Relaxed point defects in BaGaBO3F2 (P63/m)

Each is one defect in a periodic cell, named by the atoms that it adds and removes. Nearby atoms may have rearranged, and its site needn't be the most stable one. Unless it was free, the lattice is the bulk crystal's, which may come from another functional.

Ni in place of one B atom (B7Ba8F16Ga8NiO24, charge +2, atomic moments summing to 4.6 μB), loosely relaxed in r2SCAN:
64
Lattice="0 0 9.5788 9.7883 0 0 4.8942 8.4769 0" pbc="T T T"
F 12.232 7.071 0.403
F 4.932 2.833 0.462
F 9.787 2.869 0.47
F 7.324 7.045 0.469
O 1.561 0.016 2.446
O 6.592 0.282 2.385
O 8.774 1.248 2.387
O 4.088 1.34 2.405
B 7.404 1.377 2.381
O 6.91 2.66 2.381
O 1.687 2.882 2.447
Ga 9.546 2.929 2.383
Ga 5.101 2.986 2.378
O 4.035 4.496 2.398
O 8.921 4.659 2.384
O 6.192 5.402 2.38
B 4.833 5.616 2.381
O 11.146 5.562 2.374
B 9.792 5.724 2.381
Ga 7.385 6.799 2.382
O 4.289 6.866 2.373
O 9.226 6.977 2.392
Ga 12.235 7.063 2.358
Ni 2.446 1.411 2.906
F 4.952 2.819 4.304
F 9.744 2.882 4.313
F 7.323 7 4.31
F 12.235 7.061 4.344
F 2.455 1.407 4.787
Ba 7.332 4.235 4.893
Ba 12.231 4.377 4.878
Ba 9.912 8.424 4.871
Ba 14.567 8.398 4.877
F 7.359 1.391 5.241
F 4.871 5.644 5.233
F 9.796 5.67 5.235
O 10.434 1.601 7.057
B 4.891 2.798 7.142
B 9.817 2.835 7.139
O 3.513 2.881 7.063
B 7.322 7.081 7.136
O 8.085 8.231 7.061
Ga 7.354 1.415 7.207
O 5.501 1.573 7.193
O 8.447 2.916 7.181
O 5.646 3.942 7.177
O 10.574 3.974 7.188
Ga 4.895 5.642 7.2
Ga 9.782 5.656 7.201
O 12.832 5.826 7.218
O 7.935 5.855 7.177
B 12.238 7.063 7.23
O 5.956 7.169 7.18
O 10.868 7.167 7.213
O 13.012 8.197 7.222
Ga 2.45 1.41 7.285
F 2.446 1.411 9.187
F 7.356 1.426 9.16
F 4.903 5.635 9.154
F 9.774 5.657 9.154
Ba 7.34 4.247 9.465
Ba 12.238 4.293 9.538
Ba 14.645 8.443 9.541
Ba 9.832 8.455 9.54
